Relaxed structures from a DFT study of As on Si's site next to C on O's site in SiO2 (P3221)

They can include metastable forms, forms that only their symmetry keeps from distorting, and reference structures, such as a clean host or a free molecule. Many lattices were held, and may come from another functional. Learned potentials proposed many of the starting structures, and made any amorphous part.

A supercell with the defect (1 As, 1 C, 47 O and 23 Si atoms, net moment 1 μB), relaxed in r2SCAN:
72
Lattice="0 -8.5203 -5.416 0 8.5203 -5.416 9.8384 0 -5.416" pbc="T T T"
O 8.281 0.819 -13.973
O 6.441 -1.009 -13.395
O 8.653 3.222 -13.167
Si 7.392 0.138 -12.781
Si 9.704 4.301 -12.602
Si 9.576 -4.29 -12.489
O 8.593 -3.069 -12.088
O 6.434 1.236 -12.082
O 8.841 5.52 -12.025
O 8.348 -0.507 -11.638
O 3.165 -0.691 -11.496
O 5.751 3.678 -11.433
Si 8.68 -1.927 -10.937
Si 6.329 2.285 -10.855
Si 3.679 -2.062 -10.812
Si 8.692 6.515 -10.776
As 1.359 1.124 -10.323
O 2.854 2.138 -10.279
O 5.135 -1.79 -10.168
O 7.781 2.51 -10.197
O 7.338 -5.664 -10.029
O 7.656 -2.301 -9.751
O 5.376 1.72 -9.672
O 7.635 5.924 -9.722
O 2.718 -2.59 -9.624
Si 8.537 -6.177 -9.101
Si 3.891 1.907 -9.064
Si 6.219 -2.194 -9.032
Si 8.749 1.967 -9.022
Si 6.24 6.296 -9.019
Si 1.32 -2.34 -8.858
O 5.819 -3.61 -8.37
O 8.246 0.57 -8.393
O 5.701 4.984 -8.27
O 3.49 0.572 -8.229
O 3.801 3.179 -8.071
O 0.895 -3.681 -8.041
O 3.993 -5.441 -7.897
O 8.777 3.081 -7.852
O 1.463 -1.125 -7.807
O 6.313 -1.094 -7.842
Si 4.646 4.287 -7.275
Si 4.862 -4.257 -7.239
Si 2.41 0.007 -7.162
Si 7.306 0.011 -7.202
O 1.307 -7.497 -6.697
O 3.899 -3.097 -6.653
O 1.473 1.213 -6.628
O 6.449 1.232 -6.596
O 3.677 5.381 -6.602
O 5.439 3.598 -6.068
O 8.205 -0.593 -5.987
O 0.772 3.667 -6.011
O 3.216 -0.636 -5.929
O 0.315 -4.9 -5.664
Si 3.779 -2.057 -5.421
Si 1.337 2.278 -5.415
Si 6.091 2.286 -5.437
O 0.33 -1.889 -4.894
C 0.122 -5.968 -4.844
O 5.209 -1.772 -4.752
O 2.763 2.554 -4.73
O 0.248 6.631 -4.567
O 5.135 1.565 -4.368
O 2.774 -2.68 -4.322
O 0.358 1.712 -4.264
Si 1.313 -2.388 -3.71
Si 3.771 1.957 -3.616
O 0.789 -3.73 -2.995
O 3.247 0.57 -2.997
O 1.395 -1.248 -2.577
Si 2.288 -0.1 -1.901

A supercell with the defect (1 As, 1 C, 47 O and 23 Si atoms, net moment 1 μB), relaxed in HSE06:
72
Lattice="0 -8.5203 -5.416 0 8.5203 -5.416 9.8384 0 -5.416" pbc="T T T"
O 8.291 0.833 -13.969
O 6.474 -1.009 -13.412
O 8.664 3.237 -13.18
Si 7.409 0.137 -12.786
Si 9.722 4.298 -12.606
Si 9.576 -4.287 -12.49
O 8.593 -3.074 -12.08
O 6.446 1.218 -12.076
O 8.877 5.52 -12.019
O 8.368 -0.511 -11.654
O 3.148 -0.7 -11.486
O 5.769 3.664 -11.452
Si 8.675 -1.926 -10.94
Si 6.327 2.274 -10.861
Si 3.669 -2.066 -10.807
Si 8.693 6.507 -10.774
As 1.35 1.129 -10.319
O 2.832 2.148 -10.275
O 7.766 2.5 -10.185
O 5.111 -1.78 -10.145
O 7.317 -5.666 -10.011
O 7.633 -2.279 -9.771
O 5.355 1.721 -9.694
O 7.62 5.904 -9.747
O 2.695 -2.603 -9.638
Si 8.532 -6.168 -9.104
Si 3.881 1.925 -9.075
Si 6.212 -2.179 -9.031
Si 8.744 1.969 -9.02
Si 6.247 6.292 -9.018
Si 1.317 -2.337 -8.852
O 5.832 -3.594 -8.366
O 8.251 0.58 -8.375
O 3.486 0.601 -8.228
O 5.72 4.993 -8.247
O 3.81 3.205 -8.095
O 0.898 -3.669 -8.024
O 4.01 -5.429 -7.908
O 8.785 3.094 -7.867
O 1.486 -1.121 -7.812
O 6.319 -1.083 -7.843
Si 4.655 4.29 -7.275
Si 4.88 -4.255 -7.244
Si 2.425 0.01 -7.164
Si 7.313 0.01 -7.194
O 1.297 -7.514 -6.686
O 3.922 -3.104 -6.648
O 1.484 1.197 -6.611
O 6.463 1.225 -6.578
O 3.695 5.383 -6.596
O 5.429 3.576 -6.075
O 8.206 -0.607 -5.988
O 0.781 3.648 -6.023
O 3.244 -0.641 -5.948
O 0.303 -4.914 -5.673
Si 3.785 -2.061 -5.426
Si 1.334 2.267 -5.41
Si 6.084 2.277 -5.43
C 0.108 -5.969 -4.857
O 0.313 -1.893 -4.882
O 5.197 -1.779 -4.729
O 2.747 2.548 -4.708
O 0.227 6.639 -4.536
O 5.118 1.557 -4.376
O 2.76 -2.681 -4.35
O 0.342 1.707 -4.273
Si 1.314 -2.387 -3.716
Si 3.769 1.96 -3.608
O 0.807 -3.727 -2.992
O 3.256 0.584 -2.966
O 1.413 -1.243 -2.594
Si 2.287 -0.1 -1.894

A supercell with the defect (1 As, 1 C, 47 O and 23 Si atoms, net moment 1 μB), relaxed in PBEsol:
72
Lattice="0 -8.5203 -5.416 0 8.5203 -5.416 9.8384 0 -5.416" pbc="T T T"
O 8.293 0.8 -13.987
O 6.438 -1.024 -13.38
O 8.635 3.205 -13.144
Si 7.395 0.136 -12.782
Si 9.696 4.297 -12.599
Si 9.565 -4.291 -12.495
O 8.575 -3.067 -12.091
O 6.421 1.243 -12.101
O 8.83 5.541 -12.055
O 8.355 -0.492 -11.621
O 3.15 -0.667 -11.47
O 5.748 3.696 -11.417
Si 8.685 -1.926 -10.929
Si 6.337 2.289 -10.859
Si 3.68 -2.054 -10.816
Si 8.697 6.526 -10.785
As 1.369 1.12 -10.306
O 2.877 2.148 -10.302
O 5.153 -1.779 -10.191
O 7.807 2.519 -10.221
O 7.351 -5.646 -10.038
O 7.673 -2.308 -9.724
O 5.405 1.711 -9.656
O 7.666 5.905 -9.708
O 2.739 -2.607 -9.611
Si 8.547 -6.181 -9.102
Si 3.902 1.9 -9.07
Si 6.215 -2.199 -9.031
Si 8.752 1.956 -9.027
Si 6.254 6.282 -9.02
Si 1.324 -2.341 -8.866
O 5.805 -3.628 -8.385
O 8.237 0.549 -8.411
O 5.712 4.956 -8.28
O 3.498 0.547 -8.247
O 0.889 -3.694 -8.057
O 3.789 3.164 -8.055
O 3.972 -5.462 -7.87
O 1.445 -1.129 -7.797
O 6.284 -1.101 -7.826
O 8.756 3.067 -7.843
Si 4.639 4.288 -7.273
Si 4.847 -4.261 -7.235
Si 2.408 0.009 -7.166
Si 7.288 0.016 -7.204
O 1.28 -7.484 -6.7
O 3.874 -3.091 -6.663
O 1.467 1.231 -6.65
O 6.427 1.256 -6.621
O 3.66 5.407 -6.633
O 8.187 -0.571 -5.971
O 5.414 3.623 -6.03
O 0.763 3.688 -5.983
O 3.214 -0.619 -5.913
O 0.319 -4.908 -5.666
Si 3.784 -2.052 -5.417
Si 1.341 2.283 -5.414
Si 6.087 2.295 -5.43
O 0.351 -1.895 -4.907
C 0.139 -5.956 -4.836
O 5.235 -1.771 -4.771
O 2.781 2.565 -4.741
O 0.275 6.655 -4.598
O 2.798 -2.686 -4.295
O 5.152 1.546 -4.348
O 0.378 1.691 -4.25
Si 1.319 -2.402 -3.701
Si 3.77 1.944 -3.611
O 0.794 -3.765 -3.007
O 3.232 0.544 -3.012
O 1.367 -1.268 -2.549
Si 2.266 -0.1 -1.894

A supercell with the defect (1 As, 1 C, 47 O and 23 Si atoms, net moment 1 μB), relaxed in RPBE:
72
Lattice="0 -8.5203 -5.416 0 8.5203 -5.416 9.8384 0 -5.416" pbc="T T T"
O 8.281 0.778 -13.987
O 6.401 -1.036 -13.358
O 8.633 3.185 -13.128
Si 7.371 0.129 -12.771
Si 9.685 4.299 -12.594
Si 9.57 -4.294 -12.496
O 8.579 -3.059 -12.103
O 6.391 1.246 -12.099
O 8.793 5.541 -12.068
O 8.335 -0.484 -11.597
O 3.18 -0.644 -11.476
O 5.732 3.708 -11.403
Si 8.688 -1.928 -10.921
Si 6.329 2.296 -10.851
Si 3.702 -2.04 -10.821
Si 8.699 6.53 -10.789
As 1.383 1.127 -10.319
O 2.894 2.178 -10.305
O 5.189 -1.766 -10.213
O 7.812 2.534 -10.229
O 7.369 -5.642 -10.048
O 7.696 -2.342 -9.701
O 7.682 5.915 -9.687
O 2.771 -2.597 -9.601
O 5.416 1.709 -9.63
Si 8.549 -6.194 -9.096
Si 3.902 1.898 -9.059
Si 6.223 -2.214 -9.028
Si 8.751 1.954 -9.029
Si 6.249 6.279 -9.023
Si 1.334 -2.351 -8.876
O 5.782 -3.646 -8.394
O 8.233 0.535 -8.425
O 3.493 0.527 -8.255
O 5.706 4.93 -8.312
O 0.9 -3.717 -8.077
O 3.769 3.147 -8.019
O 3.937 -5.478 -7.851
O 1.417 -1.134 -7.798
O 6.276 -1.117 -7.813
O 8.745 3.059 -7.831
Si 4.637 4.289 -7.273
Si 4.821 -4.266 -7.23
Si 2.388 0.007 -7.169
Si 7.281 0.015 -7.206
O 1.292 -7.462 -6.728
O 3.841 -3.089 -6.668
O 1.443 1.244 -6.672
O 6.41 1.261 -6.634
O 3.659 5.421 -6.644
O 8.194 -0.552 -5.964
O 0.758 3.711 -5.963
O 5.432 3.65 -6.021
O 3.196 -0.609 -5.903
O 0.333 -4.886 -5.653
Si 3.779 -2.046 -5.415
Si 1.338 2.291 -5.418
Si 6.094 2.305 -5.433
O 0.365 -1.876 -4.908
C 0.144 -5.956 -4.829
O 5.247 -1.762 -4.793
O 2.791 2.569 -4.759
O 0.3 6.642 -4.633
O 2.81 -2.689 -4.274
O 5.169 1.552 -4.337
O 0.385 1.683 -4.246
Si 1.32 -2.402 -3.692
Si 3.769 1.939 -3.616
O 0.792 -3.773 -3.003
O 3.239 0.517 -3.045
O 1.352 -1.274 -2.525
Si 2.274 -0.098 -1.903
